Relaxed surfaces of FeGe2 (Fm-3m)

Miller indices refer to the conventional cell with roughly a = 5.7 Å. A slab's termination, or an adsorbate's site, needn't be the most stable one. Unless it was free, the lattice is the bulk crystal's, which may come from another functional.

A (311) slab (12 Fe and 24 Ge atoms), relaxed in r2SCAN:
36
Lattice="7.0496 0 0 -2.27 7.8352 0 0 0 24.6288" pbc="T T F"
Ge 1.791 7.023 7.578
Ge 3.398 3.021 7.788
Ge 5.68 1.777 8.374
Ge 4.811 5.317 8.384
Fe 2.38 4.994 8.732
Fe 3.393 0.947 9.077
Ge 0.04 4.293 9.13
Ge 1.077 0.366 9.242
Fe 3.565 7.242 9.327
Ge 1.107 6.587 10.195
Ge 2.308 2.879 10.25
Fe -0.076 2.258 10.567
Fe -1.267 6.063 10.584
Ge 4.661 1.532 11.068
Ge 3.523 5.211 11.057
Ge -0.01 0.075 11.864
Ge 5.824 3.977 11.903
Fe 2.463 7.159 12.142
Fe 3.452 3.218 12.494
Ge 0.091 6.393 12.729
Ge 1.149 2.455 12.772
Ge 3.523 1.007 13.569
Ge 2.394 5.162 13.578
Fe 0.135 4.306 14.045
Fe 1.213 0.271 14.074
Ge 4.81 3.782 14.44
Ge 3.608 7.49 14.386
Fe 2.352 3.123 15.303
Ge 0.059 2.17 15.39
Ge -1.173 6.07 15.509
Fe 4.795 1.586 15.558
Fe 3.534 5.375 15.907
Ge 2.511 0.756 16.264
Ge 1.105 5.046 16.25
Ge 2.519 7.35 16.847
Ge 4.125 3.343 17.054

A (311) slab (12 Fe and 24 Ge atoms, net moment 0.3 μB), relaxed in r2SCAN with the first 16 atoms held:
36
Lattice="7.0496 0 0 -2.27 7.8352 0 0 0 25.0658" pbc="T T F"
Ge -0.03 2.168 10.566
Ge -1.165 6.086 10.566
Fe 4.66 1.458 11.003
Fe 3.525 5.375 11.003
Ge 2.3 0.747 11.44
Ge 1.165 4.665 11.44
Ge 3.495 3.244 12.314
Ge 2.36 7.161 12.314
Fe 1.135 2.533 12.751
Fe 0 6.45 12.751
Ge 5.825 1.822 13.188
Ge 4.69 5.74 13.188
Ge 1.105 0.401 14.063
Ge -0.03 4.319 14.063
Fe 4.66 3.608 14.5
Fe 3.525 7.526 14.5
Ge 2.323 7.217 7.359
Ge -0.053 6.371 7.998
Ge 1.017 2.481 8.084
Ge 3.506 1.491 8.509
Ge 2.329 4.903 8.797
Fe 1.349 0.404 9.279
Fe -0.038 4.292 9.291
Ge 3.868 7.566 9.483
Ge 4.688 3.578 9.567
Fe 1.544 7.269 9.961
Ge 2.41 2.935 14.891
Ge 1.221 6.53 15.039
Fe 0.008 2.302 15.386
Fe 2.572 0.741 15.95
Ge 3.421 5.304 15.953
Ge 4.814 1.632 16.317
Fe 0.942 4.362 16.371
Ge 0.232 0.059 16.644
Ge 5.577 3.963 16.887
Ge 1.577 2.294 17.489

A (211) slab (20 Fe and 40 Ge atoms, net moment 1 μB), relaxed in r2SCAN with the first 18 atoms held:
60
Lattice="8.209 0 0 0 10.0119 0 0 0 25.8885" pbc="T T F"
Ge 2.052 0.736 11.769
Ge 6.157 0.736 11.769
Fe 2.052 3.239 11.769
Fe 6.157 3.239 11.769
Ge 2.052 5.742 11.769
Ge 6.157 5.742 11.769
Ge 0 4.059 12.944
Ge 4.105 4.059 12.944
Fe 0 6.562 12.944
Fe 4.105 6.562 12.944
Ge 0 9.065 12.944
Ge 4.105 9.065 12.944
Ge 2.052 2.376 14.119
Ge 6.157 2.376 14.119
Ge 2.052 7.382 14.119
Ge 6.157 7.382 14.119
Fe 2.052 9.885 14.119
Fe 6.157 9.885 14.119
Ge 6.157 2.796 7.198
Ge 2.052 2.727 7.273
Ge 0.126 0.853 8.144
Ge 3.979 0.853 8.144
Ge 0.015 5.826 8.298
Ge 4.089 5.826 8.298
Fe 4.121 3.367 8.415
Fe 8.193 3.367 8.415
Ge 6.157 9.252 9.069
Ge 2.052 4.269 9.45
Ge 6.157 4.343 9.44
Fe 2.052 6.757 9.44
Fe 6.157 6.825 9.4
Ge 2.052 9.228 9.387
Fe 6.157 1.665 9.495
Fe 4.143 9.948 10.55
Fe 8.17 9.948 10.55
Ge 0.081 2.426 10.647
Ge 4.024 2.426 10.647
Ge 4.107 7.468 10.633
Ge 8.207 7.468 10.633
Ge 4.185 0.686 15.242
Ge 8.128 0.686 15.242
Fe 0.039 3.177 15.339
Fe 4.066 3.177 15.339
Ge 0.002 5.656 15.256
Ge 4.102 5.656 15.256
Fe 2.052 1.447 16.394
Fe 6.157 6.367 16.449
Ge 2.052 8.781 16.448
Ge 6.157 8.855 16.439
Ge 6.157 3.897 16.501
Fe 2.052 6.3 16.488
Ge 2.052 3.872 16.82
Fe 0.016 9.758 17.474
Fe 4.088 9.758 17.474
Ge 4.12 7.298 17.591
Ge 8.194 7.298 17.591
Ge 4.23 2.26 17.745
Ge 8.083 2.26 17.745
Ge 6.157 0.386 18.616
Ge 2.052 0.316 18.691

A (210) slab (16 Fe and 32 Ge atoms), relaxed in r2SCAN with the first 20 atoms held:
48
Lattice="7.0496 0 0 2.27 10.5798 0 0 0 24.4971" pbc="T T F"
Fe 2.27 4.21 10.307
Fe 6.93 9.5 10.307
Ge 1.105 2.092 10.954
Ge 6.96 4.737 10.954
Ge 5.765 7.382 10.954
Ge 4.57 10.026 10.954
Fe 5.795 2.618 11.601
Fe 3.405 7.908 11.601
Ge 4.63 0.499 12.249
Ge 3.435 3.144 12.249
Ge 2.24 5.789 12.249
Ge 8.095 8.434 12.249
Fe 2.27 1.026 12.896
Fe 6.93 6.315 12.896
Ge 6.96 1.552 13.543
Ge 5.765 4.197 13.543
Ge 4.57 6.842 13.543
Ge 3.375 9.487 13.543
Fe 3.405 4.723 14.191
Fe 8.065 10.013 14.191
Ge 6.812 1.564 7.293
Ge 5.723 4.057 7.282
Ge 1.16 4.927 7.881
Fe 4.506 2.082 7.985
Ge 6.854 8.009 8.321
Ge 5.732 10.425 8.331
Ge 2.115 2.607 8.353
Fe 1.104 0.409 9.017
Fe 6.079 5.819 8.974
Ge 3.82 6.327 9.39
Ge 2.187 8.904 9.475
Ge 5.82 1.005 9.711
Ge 4.691 3.782 9.739
Fe 1.523 6.494 9.779
Fe 4.152 2.439 14.717
Ge 8.033 5.152 14.758
Ge 6.905 7.928 14.786
Ge 3.488 0.03 15.022
Ge 1.856 2.607 15.107
Fe 6.647 3.115 15.523
Fe 4.572 8.524 15.48
Ge 3.56 6.326 16.144
Ge 5.871 0.925 16.176
Ge 2.214 9.088 16.165
Fe 8.219 6.852 16.513
Ge 4.516 4.006 16.615
Ge 7.002 4.876 17.215
Ge 5.913 7.37 17.204
